Relaxed structures from a DFT study of these cases:
- N on O's site with added H near the interface of amorphous Al2O3 on bixbyite In2O3(001)
- N on O's site near the interface of amorphous Al2O3 on bixbyite In2O3(001)

They can include metastable forms and reference structures, such as a clean host or a free molecule. Learned potentials proposed many of the starting structures, and made any amorphous part.

A periodic cell (Al44In48NO137, charge +3), relaxed in r2SCAN:
230
Lattice="10.1571 0 0 0 10.1571 0 0 0 26.5713" pbc="T T T"
O 6.589 4.096 0.055
O 2.022 4.539 0.203
O 3.903 9.451 0.328
In 2.683 7.763 0.922
In 0.127 4.976 1.027
In 0.223 9.822 1.04
In 7.914 2.71 1.099
In 7.612 7.753 1.137
In 5.306 0.565 1.233
In 2.728 2.792 1.19
In 5.342 5.435 1.218
O 9.331 1.245 2.072
O 1.214 6.437 2.118
O 6.324 9.102 2.132
O 4.227 4.028 2.195
O 4.01 6.792 2.318
O 1.729 9.161 2.395
O 3.679 1.34 2.52
O 8.774 4.148 2.459
O 6.787 6.335 2.507
O 9.082 8.663 2.458
O 6.529 1.752 2.6
O 1.395 3.642 2.631
In 7.841 0.13 3.296
In 2.67 5.25 3.275
In 9.995 2.686 3.636
In 0.489 7.768 3.615
In 5.521 7.759 3.639
In 4.934 2.678 3.72
In 2.665 0.162 3.946
In 7.803 5.232 4.021
O 4.012 8.733 4.741
O 1.352 1.711 4.797
O 6.448 3.692 4.797
O 9.112 6.829 4.798
O 6.809 9.202 4.848
O 8.755 1.272 4.856
O 3.665 4.151 4.873
O 1.737 6.362 4.861
O 4.104 1.344 5.248
O 9.217 4.041 5.24
O 6.332 6.453 5.228
O 1.246 9.118 5.197
In 5.234 9.973 6.148
In 0.156 0.504 6.188
In 2.693 2.713 6.159
In 7.78 2.701 6.172
In 5.223 4.909 6.185
In 0.162 5.611 6.169
In 2.671 7.791 6.167
In 7.761 7.79 6.184
O 6.33 1.369 7.144
O 1.281 4.086 7.155
O 4.096 6.448 7.166
O 9.193 9.137 7.23
O 1.712 1.308 7.539
O 6.795 4.121 7.523
O 3.647 9.215 7.534
O 9.104 1.743 7.639
O 4.013 3.67 7.643
O 8.75 6.373 7.565
O 6.414 8.759 7.617
O 1.353 6.851 7.653
In 7.724 0.184 8.341
In 2.688 5.251 8.37
In 5.562 2.705 8.704
In 0.484 2.801 8.659
In 4.848 7.798 8.684
In 9.959 7.772 8.745
In 2.698 0.204 9.037
In 7.764 5.23 9.033
O 6.381 6.802 9.776
O 6.789 1.282 9.913
O 4.014 1.739 9.904
O 9.11 3.697 9.866
O 3.627 6.378 9.931
O 1.297 8.819 9.949
O 1.701 4.215 9.979
O 8.664 9.201 9.996
O 1.265 1.502 10.224
O 6.339 4.074 10.259
O 4.042 9.138 10.343
O 9.182 6.483 10.384
In 10.118 0.148 10.976
In 7.72 2.753 11.239
In 5.222 5.593 11.221
In 2.639 7.74 11.211
In 7.626 7.751 11.181
In 5.183 0.525 11.263
In 2.679 2.725 11.289
In 0.126 4.897 11.312
O 4.133 4.035 12.16
O 6.411 9.173 12.196
O 9.016 1.317 12.363
O 1.245 6.477 12.458
O 6.296 1.88 12.572
O 8.728 4.088 12.635
O 6.768 6.379 12.577
O 3.995 6.912 12.649
O 1.338 3.648 12.735
N 0.999 9.527 12.708
O 3.54 1.249 12.816
O 10.103 8.891 13.098
In 2.784 5.235 13.358
In 7.457 0.321 13.532
In 4.842 2.701 13.869
In 9.982 2.717 13.927
In 5.508 7.713 13.925
In 7.797 5.253 14.132
In 2.541 0.043 14.328
In 0.55 7.215 14.377
O 3.806 4.225 14.82
O 8.761 6.983 14.82
O 6.979 8.953 14.836
O 4.193 9.058 14.95
O 5.864 1.211 15.132
O 1.042 1.389 15.091
O 6.71 3.566 15.099
O 8.673 1.165 15.206
O 6.049 6.112 15.243
O 9.402 4.238 15.289
O 2.228 6.307 15.304
O 1.236 8.869 15.553
Al 7.257 2.032 15.835
Al 7.956 8.094 15.958
Al 4.801 0.148 16.06
Al 0.014 0.154 16.117
O 3.37 1.191 16.201
Al 6.04 4.728 16.295
Al 3.113 4.884 16.339
O 1.63 3.864 16.428
Al 1.938 2.085 16.777
Al 0.068 4.726 16.763
Al 1.825 7.286 16.872
O 9.149 9.034 16.891
O 4.645 4.048 17.142
O 0.206 6.48 17.111
O 7.493 4.862 17.39
O 7.037 7.602 17.353
O 5.636 9.934 17.527
O 0.653 1.05 17.552
O 7.292 2.083 17.573
O 3.033 6.147 17.664
O 1.431 8.472 18.154
O 9.782 3.918 18.345
Al 7.505 6.297 18.413
Al 9.82 8.155 18.395
O 2.445 2.774 18.492
Al 8.013 3.459 18.473
Al 5.852 8.364 18.537
Al 4.164 3.206 18.619
Al 6.503 0.834 18.735
O 4.149 8.158 18.964
Al 0.73 0.691 19.313
O 6.021 6.525 19.287
O 4.99 1.796 19.384
Al 1.095 3.552 19.442
Al 3.722 6.37 19.401
O 8.836 6.94 19.423
Al 2.576 8.716 19.483
O 6.809 9.408 19.595
O 9.692 9.534 19.622
O 6.904 3.932 19.724
O 4.241 4.574 19.707
O 2.417 0.274 19.817
O 7.693 1.461 20.018
O 0.266 2.166 20.204
O 2.231 7.193 20.277
O 1.833 4.694 20.51
Al 5.937 5.307 20.646
Al 8.201 9.856 20.691
Al 3.944 0.997 20.803
Al 6.497 2.568 20.934
O 4.42 6.338 21.229
Al 8.575 6.798 21.274
Al 3.649 4.197 21.456
Al 9.304 2.276 21.647
O 3.115 2.437 21.556
Al 1.671 6.136 21.646
O 5.564 1.203 21.736
O 7.307 5.699 21.724
O 5.443 3.931 21.799
O 7.886 8.377 21.802
O 3.731 9.479 21.765
O 9.146 0.54 22.041
O 10.052 6.121 22
O 7.781 2.973 22.092
Al 4.013 7.725 22.242
O 0.181 3.389 22.586
O 2.398 7.341 22.844
O 1.476 0.949 22.932
Al 1.86 2.823 22.872
O 2.622 4.651 22.873
Al 6.919 4.208 23.101
Al 2.922 10.144 23.201
Al 10.156 0.054 23.412
Al 9.921 4.967 23.418
Al 6.963 8.292 23.371
Al 5.738 1.167 23.487
O 5.229 7.772 23.541
O 0.094 8.544 23.944
O 6.92 10.02 23.992
O 4.113 0.899 24.114
O 6.169 2.728 24.15
O 8.392 4.657 24.172
O 6.077 5.393 24.156
O 7.94 7.322 24.442
Al 1.742 7.691 24.53
O 1.743 3.075 24.642
O 0.849 5.852 24.551
O 2.485 9.339 24.652
O 9.513 1.042 24.796
Al 4.849 6.441 24.907
Al 2.386 4.846 25.041
Al 7.467 5.733 25.325
Al 7.94 0.356 25.384
O 4.19 4.599 25.416
O 3.141 6.804 25.402
Al 9.438 7.744 25.392
Al 0.507 2.222 25.58
Al 5.335 3.244 25.605
Al 3.245 0.453 25.743
O 6.035 6.761 26.292
O 0.879 8.054 26.313
O 8.609 9.136 26.302
O 4.263 1.996 26.426
O 1.62 1.144 26.544
O 6.955 1.216 26.498
O 9.642 3.235 26.54
O 8.8 6.324 26.553

A periodic cell (Al44In48NO137, charge +3), relaxed in r2SCAN:
230
Lattice="10.1571 0 0 0 10.1571 0 0 0 26.5713" pbc="T T T"
O 6.654 4.099 0.047
O 2.068 4.537 0.173
O 3.915 9.397 0.308
In 2.678 7.728 0.914
In 0.153 4.96 1.008
In 0.231 9.783 1.046
In 7.936 2.697 1.12
In 7.626 7.723 1.148
In 5.308 0.525 1.237
In 2.751 2.768 1.172
In 5.33 5.41 1.187
O 9.349 1.224 2.061
O 1.23 6.41 2.105
O 6.344 9.081 2.123
O 4.25 3.991 2.185
O 4.02 6.764 2.299
O 1.751 9.131 2.385
O 3.697 1.314 2.513
O 8.812 4.138 2.457
O 6.792 6.297 2.494
O 9.105 8.634 2.458
O 6.547 1.729 2.591
O 1.419 3.623 2.6
In 7.867 0.116 3.29
In 2.698 5.226 3.271
In 10.03 2.673 3.634
In 0.528 7.746 3.618
In 5.552 7.729 3.633
In 4.964 2.66 3.716
In 2.702 0.14 3.941
In 7.84 5.218 4.016
O 4.056 8.722 4.71
O 8.793 1.265 4.838
O 1.396 1.706 4.794
O 6.491 3.667 4.789
O 9.165 6.798 4.787
O 6.848 9.185 4.822
O 3.702 4.138 4.862
O 1.779 6.345 4.854
O 4.143 1.336 5.243
O 9.262 4.029 5.234
O 6.39 6.44 5.22
O 1.295 9.109 5.178
In 5.295 9.976 6.135
In 0.203 0.498 6.17
In 2.734 2.71 6.161
In 7.831 2.692 6.178
In 5.278 4.886 6.168
In 0.212 5.583 6.186
In 2.724 7.785 6.157
In 7.842 7.79 6.154
O 4.16 6.429 7.128
O 6.393 1.361 7.158
O 1.318 4.052 7.181
O 9.266 9.127 7.176
O 6.849 4.13 7.521
O 3.714 9.203 7.478
O 1.766 1.304 7.555
O 9.168 1.733 7.614
O 4.072 3.657 7.631
O 8.82 6.383 7.573
O 1.419 6.832 7.642
O 6.524 8.765 7.564
In 7.825 0.177 8.362
In 2.747 5.236 8.354
In 5.019 7.759 8.585
In 0.545 2.706 8.709
In 5.629 2.71 8.71
In 10.044 7.811 8.733
In 2.787 0.232 9.017
In 7.812 5.256 9.029
O 9.138 3.672 9.817
O 6.523 6.83 9.821
O 6.864 1.295 9.916
O 4.061 1.797 9.934
O 3.786 6.343 9.875
O 1.448 8.819 9.879
O 8.798 9.227 9.944
O 1.748 4.175 9.959
O 4.337 9.23 10.103
O 6.422 4.062 10.272
O 1.3 1.406 10.382
O 9.343 6.51 10.41
In 3.055 7.907 11.023
In 0.101 4.845 11.201
In 5.272 0.588 11.262
In 7.81 2.714 11.252
In 2.709 2.781 11.322
In 5.348 5.575 11.259
In 7.76 7.835 11.278
In 0.133 10.028 11.281
O 4.176 4.068 12.213
O 6.288 9.165 12.225
O 9.234 1.429 12.382
O 6.409 1.847 12.624
O 8.727 4.159 12.62
O 6.828 6.421 12.622
O 4.082 6.86 12.6
N 1.86 8.775 12.551
O 1.353 4.075 12.741
O 9.095 8.834 12.701
O 3.482 1.332 12.824
O 1.437 7.515 12.847
In 7.661 0.204 13.43
In 2.866 5.404 13.498
In 4.868 2.732 13.849
In 10.001 2.896 13.909
In 5.476 7.804 13.932
In 7.734 5.273 14.167
In 2.46 0.195 14.339
In 10.118 7.817 14.252
O 3.714 4.147 14.867
O 6.898 9.052 14.884
O 4.077 9.105 14.95
O 1.006 1.664 15.113
O 6.654 3.606 15.09
O 8.591 6.928 15.134
O 8.585 1.199 15.203
O 5.702 1.296 15.202
O 5.88 6.121 15.233
O 9.306 4.264 15.34
O 0.87 9.297 15.253
O 2.21 6.34 15.364
Al 7.156 2.04 15.805
Al 4.688 0.18 16.085
Al 9.983 0.356 16.11
Al 7.783 8.202 16.071
O 3.225 1.158 16.292
Al 5.967 4.75 16.3
Al 3.082 4.868 16.37
O 1.551 3.952 16.517
Al 1.841 2.164 16.791
Al 10.129 4.77 16.804
Al 1.796 7.098 16.935
O 9.052 9.102 16.925
O 4.607 4.039 17.18
O 0.144 6.497 17.259
O 7.42 4.887 17.403
O 6.879 7.607 17.397
O 5.571 9.963 17.534
O 0.529 1.152 17.565
O 7.25 2.104 17.556
O 3.019 6.079 17.748
O 1.436 8.527 17.936
Al 9.807 8.151 18.334
O 9.72 3.963 18.41
Al 7.398 6.309 18.438
O 2.38 2.817 18.542
Al 7.959 3.473 18.474
Al 5.778 8.423 18.555
Al 6.466 0.863 18.72
Al 4.108 3.211 18.656
O 4.102 8.18 18.972
Al 0.683 0.746 19.309
O 5.904 6.504 19.318
Al 2.508 8.757 19.33
O 4.95 1.796 19.392
Al 3.749 6.385 19.419
O 8.732 6.978 19.421
Al 1.055 3.604 19.504
O 6.777 9.431 19.59
O 9.708 9.522 19.608
O 6.854 3.936 19.736
O 2.37 0.283 19.778
O 4.189 4.557 19.769
O 7.668 1.471 19.998
O 2.103 7.253 20.135
O 0.24 2.197 20.244
O 1.791 4.723 20.655
Al 5.869 5.273 20.66
Al 8.186 9.872 20.666
Al 3.909 0.994 20.796
Al 6.481 2.56 20.94
O 4.32 6.338 21.248
Al 8.47 6.82 21.253
Al 3.606 4.199 21.535
Al 1.509 6.305 21.491
O 3.072 2.417 21.552
O 5.543 1.195 21.738
Al 9.312 2.292 21.694
O 7.216 5.725 21.744
O 5.421 3.914 21.829
O 7.839 8.405 21.799
O 3.698 9.478 21.769
O 9.121 0.546 22.038
O 9.953 6.149 21.972
O 7.776 2.99 22.087
Al 3.963 7.732 22.253
O 0.202 3.393 22.637
O 2.319 7.306 22.772
O 1.442 0.926 22.949
Al 1.884 2.788 22.945
Al 6.875 4.198 23.103
O 2.791 4.467 23.094
Al 2.894 10.14 23.197
Al 10.121 0.033 23.407
Al 9.891 4.975 23.403
Al 6.94 8.298 23.371
Al 5.707 1.157 23.486
O 5.204 7.772 23.535
O 0.066 8.523 23.936
O 6.889 10.012 24.007
O 4.082 0.89 24.116
O 6.162 2.708 24.154
O 8.354 4.666 24.152
O 6.01 5.357 24.194
O 7.902 7.308 24.44
O 0.852 5.815 24.514
Al 1.712 7.634 24.504
O 2.493 9.276 24.624
O 1.742 2.981 24.714
O 9.487 1.014 24.801
Al 4.861 6.503 24.913
Al 2.433 4.778 24.973
Al 7.448 5.702 25.349
O 3.14 6.75 25.328
Al 7.916 0.343 25.395
Al 9.41 7.733 25.386
Al 0.492 2.158 25.607
O 4.238 4.56 25.575
Al 3.236 0.402 25.738
Al 5.39 3.182 25.655
O 6.039 6.772 26.296
O 0.874 8.009 26.291
O 8.595 9.123 26.307
O 4.273 1.943 26.433
O 6.938 1.24 26.489
O 9.66 3.218 26.548
O 8.803 6.306 26.54
O 1.614 1.073 26.56

A periodic cell (Al44In48NO137, charge +4, net moment 1 μB), relaxed in r2SCAN:
230
Lattice="10.1571 0 0 0 10.1571 0 0 0 26.5713" pbc="T T T"
O 6.721 4.118 0.061
O 2.143 4.552 0.176
O 3.912 9.341 0.316
In 0.192 4.947 0.987
In 2.647 7.716 0.958
In 0.223 9.795 1.058
In 7.967 2.707 1.16
In 2.757 2.76 1.165
In 5.307 5.391 1.156
In 7.628 7.712 1.166
In 5.272 0.492 1.281
O 9.328 1.22 2.082
O 1.214 6.405 2.113
O 6.334 9.069 2.135
O 4.26 3.971 2.188
O 4.002 6.74 2.303
O 1.721 9.123 2.406
O 3.668 1.293 2.531
O 8.824 4.149 2.475
O 6.761 6.285 2.489
O 9.088 8.638 2.465
O 6.532 1.711 2.586
O 1.413 3.606 2.591
In 7.844 0.102 3.317
In 2.681 5.206 3.273
In 0.484 7.729 3.629
In 5.51 7.71 3.631
In 4.936 2.64 3.728
In 10.016 2.679 3.651
In 2.65 0.133 3.961
In 7.794 5.205 4.012
O 4.001 8.696 4.727
O 1.348 1.69 4.808
O 6.447 3.66 4.793
O 1.731 6.326 4.849
O 9.101 6.799 4.794
O 6.795 9.171 4.84
O 8.756 1.254 4.862
O 3.661 4.117 4.869
O 9.211 4.015 5.245
O 6.323 6.421 5.219
O 1.235 9.093 5.202
O 4.089 1.315 5.25
In 5.215 9.941 6.139
In 0.146 0.481 6.198
In 2.687 2.688 6.17
In 7.774 2.681 6.177
In 5.215 4.883 6.182
In 0.152 5.582 6.169
In 2.66 7.76 6.162
In 7.746 7.761 6.175
O 6.304 1.352 7.133
O 1.269 4.059 7.157
O 4.083 6.421 7.16
O 9.168 9.116 7.213
O 6.782 4.097 7.524
O 3.621 9.196 7.523
O 1.692 1.296 7.559
O 4.002 3.65 7.643
O 8.731 6.348 7.559
O 1.337 6.821 7.641
O 6.388 8.73 7.596
O 9.088 1.717 7.656
In 7.681 0.163 8.309
In 2.674 5.229 8.366
In 5.546 2.69 8.705
In 0.471 2.784 8.671
In 9.939 7.747 8.723
In 4.824 7.783 8.669
In 2.673 0.183 9.041
In 7.742 5.215 9.03
O 6.347 6.779 9.767
O 6.779 1.274 9.906
O 3.985 1.733 9.914
O 9.097 3.691 9.872
O 3.598 6.368 9.928
O 1.24 8.837 9.911
O 8.577 9.155 9.948
O 1.683 4.196 9.977
O 1.228 1.47 10.279
O 6.318 4.066 10.264
O 4.039 9.132 10.323
O 9.157 6.478 10.387
In 9.998 0.137 10.881
In 7.711 2.753 11.232
In 5.198 5.593 11.225
In 2.63 7.746 11.188
In 7.573 7.732 11.17
In 5.172 0.525 11.252
In 2.659 2.727 11.298
In 0.11 4.907 11.311
O 4.11 4.054 12.169
O 6.392 9.18 12.201
O 9.019 1.278 12.358
O 1.215 6.476 12.493
O 6.291 1.892 12.56
O 8.704 4.094 12.643
O 6.739 6.391 12.589
N 1.568 9.3 12.607
O 1.323 3.673 12.728
O 3.977 6.912 12.656
O 0.33 9.053 12.662
O 3.543 1.33 12.847
In 2.75 5.253 13.364
In 7.417 0.346 13.538
In 4.869 2.779 13.848
In 9.953 2.787 13.924
In 5.456 7.747 13.943
In 7.813 5.322 14.133
In 2.545 0.258 14.406
In 0.6 7.36 14.355
O 3.793 4.282 14.828
O 8.803 7.087 14.759
O 6.938 8.988 14.849
O 4.146 9.13 14.95
O 5.838 1.266 15.133
O 6.697 3.616 15.081
O 8.647 1.227 15.189
O 1.035 1.607 15.15
O 0.998 9.191 15.238
O 9.368 4.29 15.311
O 6.075 6.162 15.272
O 2.201 6.414 15.39
Al 7.232 2.086 15.829
Al 7.96 8.14 15.941
Al 4.79 0.192 16.066
Al 10.094 0.282 16.078
O 3.353 1.244 16.266
Al 6.064 4.761 16.311
Al 3.143 4.863 16.368
O 1.613 3.943 16.474
Al 1.897 2.157 16.809
Al 0.014 4.727 16.804
O 9.133 9.096 16.881
Al 1.808 7.076 17.037
O 4.672 4.05 17.155
O 0.14 6.472 17.202
O 7.518 4.867 17.408
O 7.063 7.62 17.351
O 5.655 9.966 17.509
O 0.612 1.109 17.564
O 7.288 2.116 17.565
O 3.062 6.054 17.747
O 1.441 8.499 18.006
O 9.787 3.934 18.411
Al 7.498 6.31 18.418
Al 9.799 8.207 18.355
O 2.433 2.837 18.531
Al 8.02 3.452 18.515
Al 5.874 8.409 18.497
Al 4.167 3.229 18.647
Al 6.504 0.867 18.723
O 4.168 8.185 18.903
Al 0.728 0.746 19.318
O 5.974 6.51 19.252
Al 2.585 8.759 19.345
O 4.985 1.8 19.372
Al 3.829 6.399 19.412
O 8.803 6.987 19.433
Al 1.113 3.594 19.524
O 6.825 9.434 19.578
O 9.723 9.556 19.613
O 6.897 3.958 19.74
O 2.421 0.289 19.764
O 4.238 4.572 19.767
O 7.704 1.499 19.989
O 2.207 7.243 20.145
O 0.287 2.196 20.258
O 1.841 4.72 20.665
Al 5.922 5.302 20.655
Al 8.217 9.896 20.672
Al 3.946 1.001 20.785
Al 6.526 2.584 20.947
O 4.424 6.384 21.22
Al 8.514 6.832 21.264
O 3.103 2.412 21.547
Al 3.647 4.183 21.536
Al 1.55 6.301 21.489
O 5.581 1.204 21.718
Al 9.35 2.31 21.714
O 3.721 9.489 21.75
O 5.459 3.932 21.826
O 7.241 5.762 21.759
O 7.894 8.427 21.793
O 9.145 0.566 22.045
O 9.993 6.15 21.973
O 7.815 3.024 22.088
Al 3.998 7.747 22.225
O 0.24 3.403 22.657
O 2.363 7.298 22.759
O 1.469 0.923 22.966
Al 1.924 2.789 22.963
Al 6.869 4.207 23.127
O 2.848 4.451 23.1
Al 2.918 10.129 23.193
Al 10.137 0.039 23.417
Al 9.905 4.981 23.417
Al 7.002 8.334 23.355
Al 5.725 1.154 23.465
O 5.255 7.84 23.502
O 0.079 8.526 23.941
O 6.922 10.034 24.001
O 4.109 0.873 24.116
O 6.203 2.696 24.134
O 8.346 4.695 24.154
O 5.939 5.342 24.263
O 0.89 5.806 24.51
O 7.896 7.318 24.456
Al 1.736 7.596 24.497
O 2.543 9.229 24.609
O 1.778 2.979 24.729
O 9.498 1.032 24.799
Al 4.94 6.676 24.883
Al 2.501 4.775 24.97
O 3.211 6.664 25.272
Al 7.916 0.397 25.398
Al 7.449 5.688 25.387
Al 9.41 7.759 25.397
Al 0.517 2.157 25.607
O 4.322 4.375 25.613
Al 3.248 0.361 25.744
Al 5.558 2.994 25.74
O 6.05 6.804 26.315
O 0.896 7.997 26.282
O 8.588 9.168 26.32
O 6.879 1.36 26.419
O 4.28 1.867 26.465
O 8.816 6.322 26.546
O 1.62 1.044 26.552
O 9.683 3.204 26.56

A periodic cell (Al44In48NO137, charge +4, net moment 1 μB), relaxed in r2SCAN:
230
Lattice="10.1571 0 0 0 10.1571 0 0 0 26.5713" pbc="T T T"
O 6.731 4.127 0.058
O 2.152 4.562 0.173
O 3.925 9.343 0.312
In 0.206 4.957 0.986
In 2.661 7.721 0.958
In 0.241 9.793 1.056
In 7.981 2.717 1.156
In 2.773 2.771 1.165
In 5.325 5.402 1.158
In 7.647 7.716 1.166
In 5.288 0.496 1.277
O 9.35 1.227 2.067
O 1.238 6.408 2.117
O 6.355 9.076 2.128
O 4.28 3.978 2.186
O 4.022 6.75 2.304
O 1.747 9.131 2.403
O 3.692 1.302 2.53
O 8.848 4.155 2.47
O 6.785 6.288 2.488
O 9.114 8.639 2.463
O 6.553 1.719 2.578
O 1.437 3.615 2.593
In 7.871 0.113 3.303
In 2.706 5.215 3.278
In 10.043 2.684 3.646
In 0.522 7.738 3.631
In 5.544 7.716 3.634
In 4.967 2.649 3.723
In 2.693 0.135 3.96
In 7.832 5.212 4.011
O 4.046 8.708 4.729
O 8.789 1.266 4.841
O 1.387 1.698 4.806
O 6.485 3.661 4.792
O 9.151 6.795 4.781
O 6.835 9.18 4.825
O 3.698 4.126 4.867
O 1.772 6.335 4.867
O 9.249 4.023 5.243
O 6.373 6.429 5.217
O 1.287 9.1 5.194
O 4.133 1.327 5.252
In 7.82 7.779 6.149
In 5.274 9.962 6.14
In 0.185 0.486 6.173
In 2.723 2.701 6.165
In 7.817 2.69 6.18
In 5.264 4.881 6.172
In 0.193 5.581 6.184
In 2.708 7.776 6.174
O 4.141 6.42 7.147
O 6.366 1.357 7.158
O 1.301 4.048 7.176
O 9.243 9.116 7.178
O 6.822 4.119 7.532
O 8.785 6.367 7.55
O 3.692 9.194 7.524
O 1.746 1.297 7.564
O 9.145 1.716 7.613
O 4.048 3.645 7.639
O 6.489 8.751 7.565
O 1.399 6.833 7.671
In 7.783 0.171 8.339
In 2.724 5.22 8.352
In 4.988 7.756 8.607
In 0.516 2.707 8.69
In 5.601 2.703 8.714
In 9.995 7.783 8.729
In 2.752 0.236 9.04
In 7.772 5.26 9.031
O 9.091 3.634 9.806
O 6.465 6.832 9.847
O 6.835 1.285 9.919
O 3.747 6.322 9.895
O 8.718 9.193 9.914
O 4.038 1.786 9.966
O 1.723 4.158 9.957
O 1.387 8.845 9.958
O 4.25 9.212 10.193
O 6.363 4.067 10.288
O 9.242 6.446 10.35
O 1.26 1.401 10.38
In 2.964 7.861 11.013
In 0.069 4.79 11.182
In 10.146 10.085 11.181
In 5.27 0.574 11.276
In 7.755 2.731 11.253
In 2.677 2.768 11.334
In 5.29 5.586 11.275
In 7.752 7.793 11.3
O 6.307 9.158 12.237
O 4.127 4.102 12.27
O 9.181 1.431 12.373
O 0.974 6.504 12.432
N 1.349 7.72 12.453
O 6.391 1.84 12.638
O 8.696 4.174 12.617
O 6.732 6.429 12.646
O 1.342 3.883 12.739
O 3.922 6.915 12.677
O 9.188 8.796 12.678
O 3.483 1.355 12.85
In 7.692 0.176 13.428
In 2.745 5.34 13.55
In 4.906 2.804 13.843
In 9.944 2.898 13.912
In 5.429 7.83 13.959
In 7.761 5.337 14.161
In 0.166 7.785 14.344
In 2.515 0.421 14.459
O 3.764 4.271 14.942
O 6.859 9.104 14.906
O 8.627 7.013 15.041
O 4.047 9.181 14.971
O 0.819 9.552 14.999
O 6.669 3.659 15.079
O 1.841 6.666 15.13
O 8.586 1.267 15.176
O 5.674 1.373 15.226
O 1.01 1.825 15.208
O 9.319 4.312 15.341
O 5.931 6.191 15.298
Al 7.154 2.086 15.801
Al 7.821 8.233 16.024
Al 4.713 0.221 16.113
Al 9.986 0.441 16.087
Al 6.033 4.791 16.322
O 3.249 1.237 16.369
O 1.581 4.044 16.545
Al 3.215 4.695 16.545
Al 10.113 4.792 16.824
O 9.129 9.124 16.849
Al 1.822 2.217 16.854
Al 1.786 7.079 16.875
O 4.725 3.977 17.24
O 0.141 6.506 17.298
O 7.487 4.901 17.415
O 6.984 7.658 17.409
O 5.62 9.987 17.531
O 0.529 1.177 17.592
O 7.278 2.12 17.55
O 3.109 6.126 17.595
O 1.467 8.54 17.844
Al 9.829 8.166 18.301
O 9.748 3.959 18.427
Al 7.447 6.331 18.437
O 2.417 2.88 18.543
Al 7.985 3.467 18.502
Al 5.829 8.447 18.534
Al 6.505 0.879 18.723
Al 4.167 3.187 18.721
O 4.139 8.205 18.916
Al 2.532 8.769 19.246
Al 0.694 0.753 19.329
O 5.913 6.501 19.262
O 4.975 1.77 19.407
Al 3.817 6.424 19.38
O 8.76 6.995 19.434
Al 1.072 3.62 19.537
O 6.805 9.451 19.597
O 9.73 9.524 19.587
O 2.388 0.281 19.747
O 6.845 3.944 19.73
O 4.187 4.588 19.762
O 7.704 1.503 19.988
O 2.135 7.244 20.045
O 0.273 2.206 20.266
O 1.81 4.736 20.677
Al 5.885 5.3 20.657
Al 8.22 9.887 20.663
Al 3.932 0.984 20.807
Al 6.511 2.578 20.953
O 4.368 6.394 21.211
Al 8.488 6.834 21.256
Al 1.514 6.343 21.439
O 3.087 2.418 21.534
Al 3.614 4.203 21.539
O 5.574 1.206 21.735
Al 9.336 2.316 21.718
O 7.212 5.766 21.748
O 5.43 3.937 21.823
O 7.886 8.431 21.794
O 3.712 9.502 21.76
O 9.146 0.565 22.034
O 9.971 6.162 21.961
O 7.802 3.034 22.082
Al 3.983 7.76 22.226
O 0.231 3.405 22.66
O 2.331 7.321 22.72
O 1.465 0.928 22.97
Al 1.916 2.792 22.967
Al 6.858 4.216 23.123
O 2.846 4.444 23.112
Al 2.911 10.136 23.204
Al 10.133 0.043 23.414
Al 9.903 4.992 23.406
Al 6.997 8.341 23.357
Al 5.721 1.159 23.479
O 5.25 7.843 23.493
O 0.078 8.532 23.941
O 6.92 10.038 24.008
O 4.103 0.88 24.124
O 6.201 2.705 24.135
O 8.342 4.706 24.141
O 5.938 5.347 24.261
O 0.885 5.817 24.502
O 7.895 7.325 24.454
Al 1.731 7.596 24.483
O 2.546 9.225 24.611
O 1.776 2.981 24.732
O 9.498 1.037 24.796
Al 4.942 6.679 24.878
Al 2.503 4.779 24.965
O 3.209 6.662 25.24
Al 7.921 0.398 25.401
Al 7.451 5.694 25.382
Al 9.414 7.76 25.394
Al 0.519 2.159 25.609
O 4.326 4.383 25.619
Al 3.251 0.363 25.748
Al 5.563 3.003 25.743
O 6.052 6.812 26.311
O 0.903 7.997 26.282
O 8.596 9.17 26.32
O 6.887 1.368 26.418
O 4.289 1.872 26.467
O 8.823 6.325 26.541
O 1.628 1.046 26.55
O 9.692 3.216 26.556
